Relaxed structures: Fm-3m Al(110) on Pm-3m RuAl(110)

9 cells of Al(110) on 8 of RuAl(110), with [1-1-4] along [1-10]; the film is strained by −0.2% and −0.2% in the plane and +0.4% along its normal. The learned potential PET-MAD placed the film on the substrate, for up to three pairs of terminations. DFT then relaxed up to 6 Å on each side of the interface, with the rest of the substrate held and the rest of the film rigid, and the same atoms of each slab alone.

The interface (Al129Ru48), relaxed in r2SCAN+rVV10:
177
Lattice="0 8.4249 0 -11.9146 0 0 0 0 38.4" pbc="T T F"
Ru -11.911 2.103 7.326
Ru -8.933 2.103 7.326
Ru -5.954 2.103 7.326
Ru -2.975 2.103 7.326
Ru -11.911 6.316 7.326
Ru -8.933 6.316 7.326
Ru -5.954 6.316 7.326
Ru -2.975 6.316 7.326
Al -10.422 4.21 7.36
Al -7.444 4.21 7.36
Al -4.465 4.21 7.36
Al -1.486 4.21 7.36
Al -10.422 8.422 7.36
Al -7.444 8.422 7.36
Al -4.465 8.422 7.36
Al -1.486 8.422 7.36
Al -10.423 2.102 9.398
Al -7.445 2.102 9.398
Al -4.466 2.102 9.398
Al -1.487 2.102 9.398
Ru -11.913 4.208 9.432
Ru -8.934 4.208 9.432
Ru -5.955 4.208 9.432
Ru -2.977 4.208 9.432
Al -10.423 6.315 9.398
Al -7.445 6.315 9.398
Al -4.466 6.315 9.398
Al -1.487 6.315 9.398
Ru -11.913 8.421 9.432
Ru -8.934 8.421 9.432
Ru -5.955 8.421 9.432
Ru -2.977 8.421 9.432
Ru -11.913 2.105 11.501
Ru -8.934 2.105 11.501
Ru -5.956 2.105 11.501
Ru -2.977 2.105 11.501
Al -10.424 4.211 11.517
Al -7.445 4.211 11.517
Al -4.467 4.211 11.517
Al -1.488 4.211 11.517
Ru -11.913 6.317 11.501
Ru -8.934 6.317 11.501
Ru -5.956 6.317 11.501
Ru -2.977 6.317 11.501
Al -10.424 8.423 11.517
Al -7.445 8.423 11.517
Al -4.467 8.423 11.517
Al -1.488 8.423 11.517
Ru -2.975 0.002 13.624
Al -10.436 2.105 13.582
Al -7.433 2.105 13.582
Al -4.473 2.105 13.593
Al -1.483 2.105 13.593
Ru -8.934 4.213 13.591
Ru -5.949 4.215 13.618
Ru -2.98 4.208 13.624
Ru -0.008 4.212 13.614
Al -10.434 6.316 13.586
Al -7.436 6.318 13.586
Al -4.456 6.318 13.608
Al -1.499 6.316 13.607
Ru -8.935 8.422 13.591
Ru -5.947 8.422 13.614
Ru -0.006 8.42 13.618
Ru -8.935 2.105 15.636
Al -7.433 0.001 15.701
Ru -11.904 2.097 15.705
Ru -5.966 2.113 15.706
Ru -2.978 2.105 15.689
Al -10.437 4.209 15.701
Al -7.434 4.212 15.711
Al -1.492 4.217 15.749
Ru -11.904 6.322 15.709
Ru -8.935 6.318 15.652
Ru -5.967 6.314 15.709
Ru -2.978 6.318 15.739
Al -10.436 8.424 15.711
Al -4.464 8.419 15.749
Al -4.473 4.22 15.76
Al -1.482 8.416 15.759
Al -4.462 2.11 17.608
Al -1.494 2.101 17.605
Al -10.349 2.107 17.672
Al -7.522 2.105 17.673
Al -10.366 6.321 17.676
Al -7.505 6.314 17.676
Al -4.536 6.315 17.663
Al -1.42 6.322 17.665
Ru -8.93 0 17.822
Ru -8.942 4.211 17.822
Ru -5.963 0.02 18.012
Ru -11.909 4.19 18.01
Ru -3.01 4.246 18.102
Ru -2.946 8.391 18.1
Ru -11.863 0.008 18.188
Ru -6.008 4.203 18.186
Al -5.892 2.11 19.841
Al -2.975 2.11 19.806
Al -0.069 2.103 19.836
Al -10.311 4.245 19.839
Al -2.981 6.318 19.79
Al -7.561 8.392 19.84
Al -10.13 0.206 19.974
Al -7.739 4.018 19.973
Al -1.405 4.306 20.012
Al -6.159 6.203 20.036
Al -11.706 6.442 20.038
Al -4.546 8.34 20.01
Al -4.456 4.243 20.204
Al -1.507 8.395 20.204
Al -8.939 6.322 21.132
Al -7.644 1.749 21.721
Al -10.252 2.47 21.728
Al -3.481 0.862 22.184
Al -2.5 3.375 22.183
Al -1.571 6.163 22.175
Al -4.392 6.491 22.181
Al -0.644 1.139 22.626
Al -5.339 3.084 22.626
Al -10.968 5.001 22.586
Al -6.919 7.647 22.588
Al -9.739 0.08 22.739
Al -8.153 4.137 22.736
Al -8.945 6.321 24.134
Al -6.225 5.404 24.159
Al -11.669 7.242 24.162
Al -5.035 0.699 24.295
Al -7.617 1.638 24.318
Al -10.277 2.58 24.322
Al -0.944 3.52 24.295
Al -3.616 4.519 24.307
Al -2.366 8.124 24.303
Al -9.609 0.238 25.663
Al -0.343 1.174 25.663
Al -2.99 2.11 25.663
Al -5.638 3.046 25.663
Al -8.286 3.982 25.663
Al -10.933 4.918 25.663
Al -1.666 5.854 25.663
Al -4.314 6.79 25.663
Al -6.962 7.726 25.663
Al -4.973 0.704 27.104
Al -7.621 1.64 27.104
Al -10.269 2.576 27.104
Al -1.002 3.512 27.104
Al -3.649 4.448 27.104
Al -6.297 5.384 27.104
Al -8.945 6.32 27.104
Al -11.593 7.256 27.104
Al -2.326 8.193 27.104
Al -9.605 0.236 28.476
Al -0.339 1.172 28.476
Al -2.986 2.108 28.476
Al -5.634 3.044 28.476
Al -8.281 3.98 28.476
Al -10.929 4.916 28.476
Al -1.662 5.852 28.476
Al -4.31 6.789 28.476
Al -6.958 7.725 28.476
Al -4.971 0.704 29.95
Al -7.619 1.64 29.95
Al -10.267 2.576 29.95
Al -1 3.512 29.95
Al -3.647 4.448 29.95
Al -6.295 5.384 29.95
Al -8.943 6.32 29.95
Al -11.591 7.256 29.95
Al -2.324 8.193 29.95
Al -9.603 0.237 31.273
Al -0.336 1.174 31.273
Al -2.984 2.11 31.273
Al -5.632 3.046 31.273
Al -8.279 3.982 31.273
Al -10.927 4.918 31.273
Al -1.66 5.854 31.273
Al -4.308 6.79 31.273
Al -6.955 7.726 31.273

The strained slab of Fm-3m Al(110) alone (Al81), relaxed in r2SCAN+rVV10:
81
Lattice="0 8.4249 0 -11.9146 0 0 0 0 25.6" pbc="T T F"
Al -9.611 0.239 7.168
Al -0.344 1.175 7.168
Al -2.992 2.111 7.168
Al -5.64 3.047 7.168
Al -8.287 3.983 7.168
Al -10.935 4.919 7.168
Al -1.668 5.855 7.168
Al -4.316 6.791 7.168
Al -6.964 7.728 7.168
Al -4.978 0.707 8.539
Al -7.626 1.643 8.539
Al -10.274 2.579 8.539
Al -1.007 3.515 8.539
Al -3.654 4.452 8.539
Al -6.302 5.388 8.539
Al -8.95 6.324 8.539
Al -11.597 7.26 8.539
Al -2.33 8.196 8.539
Al -9.612 0.239 9.974
Al -0.345 1.175 9.974
Al -2.993 2.111 9.974
Al -5.641 3.048 9.974
Al -8.289 3.984 9.974
Al -10.936 4.92 9.974
Al -1.669 5.856 9.974
Al -4.317 6.792 9.974
Al -6.965 7.728 9.974
Al -4.98 0.708 11.36
Al -7.628 1.644 11.36
Al -10.276 2.58 11.36
Al -1.009 3.516 11.36
Al -3.656 4.453 11.36
Al -6.304 5.389 11.36
Al -8.952 6.325 11.36
Al -11.599 7.261 11.36
Al -2.333 8.197 11.36
Al -9.616 0.241 12.792
Al -0.349 1.177 12.792
Al -2.996 2.113 12.792
Al -5.644 3.05 12.792
Al -8.292 3.986 12.792
Al -10.94 4.922 12.792
Al -1.673 5.858 12.792
Al -4.32 6.794 12.792
Al -6.968 7.73 12.792
Al -4.98 0.707 14.232
Al -7.627 1.643 14.232
Al -10.275 2.58 14.232
Al -1.008 3.516 14.232
Al -3.656 4.452 14.232
Al -6.303 5.388 14.232
Al -8.951 6.324 14.232
Al -11.599 7.26 14.232
Al -2.332 8.196 14.232
Al -9.612 0.24 15.605
Al -0.345 1.176 15.605
Al -2.992 2.112 15.605
Al -5.64 3.048 15.605
Al -8.288 3.984 15.605
Al -10.935 4.92 15.605
Al -1.669 5.856 15.605
Al -4.316 6.792 15.605
Al -6.964 7.728 15.605
Al -4.978 0.708 17.078
Al -7.625 1.644 17.078
Al -10.273 2.58 17.078
Al -1.006 3.516 17.078
Al -3.654 4.452 17.078
Al -6.301 5.388 17.078
Al -8.949 6.324 17.078
Al -11.597 7.26 17.078
Al -2.33 8.196 17.078
Al -9.609 0.241 18.402
Al -0.343 1.177 18.402
Al -2.99 2.113 18.402
Al -5.638 3.05 18.402
Al -8.286 3.986 18.402
Al -10.933 4.922 18.402
Al -1.666 5.858 18.402
Al -4.314 6.794 18.402
Al -6.962 7.73 18.402
